Relaxed point defects in TaPt2 (Immm)

Each is one defect in a periodic cell, named by the atoms that it adds and removes. Nearby atoms may have rearranged, and its site needn't be the most stable one. Unless it was free, the lattice is the bulk crystal's, which may come from another functional.

One Pt vacancy (Pt31Ta16), relaxed in r2SCAN:
47
Lattice="-5.6667 7.8395 0 -5.6667 -7.8395 0 5.6667 0 8.533" pbc="T T T"
Ta -2.833 -3.92 0.004
Ta -5.667 0 0
Ta -2.833 3.92 0.004
Pt -4.281 -5.948 1.417
Pt -7.089 -1.962 1.39
Pt -4.244 -1.962 1.39
Pt -1.385 -1.891 1.417
Pt -1.385 1.891 1.417
Pt -7.089 1.962 1.39
Pt -4.244 1.962 1.39
Pt -4.281 5.948 1.417
Pt -5.667 -3.938 2.847
Pt -2.833 -3.92 2.842
Pt -5.667 3.938 2.847
Pt -2.833 3.92 2.842
Pt -8.519 0 2.859
Pt -5.667 0 2.861
Pt -2.814 0 2.859
Ta -4.237 -5.901 4.222
Ta -1.43 -1.938 4.222
Ta -1.43 1.938 4.222
Ta -4.237 5.901 4.222
Ta -7.074 -1.965 4.251
Ta -4.259 -1.965 4.251
Ta -7.074 1.965 4.251
Ta -4.259 1.965 4.251
Pt 0 0 5.531
Pt -2.833 -3.92 5.635
Pt 0 -3.9 5.636
Pt -2.816 0 5.634
Pt 2.816 0 5.634
Pt -2.833 3.92 5.635
Pt 0 3.9 5.636
Pt -5.667 0 5.674
Pt -1.417 -5.87 7.13
Pt -4.249 -1.969 7.13
Pt -1.414 -1.952 7.123
Pt 1.414 -1.952 7.123
Pt -4.249 1.969 7.13
Pt -1.414 1.952 7.123
Pt 1.414 1.952 7.123
Pt -1.417 5.87 7.13
Ta 0 -3.92 8.524
Ta -5.667 0 8.491
Ta -2.834 0 8.532
Ta 2.834 0 8.532
Ta 0 3.92 8.524
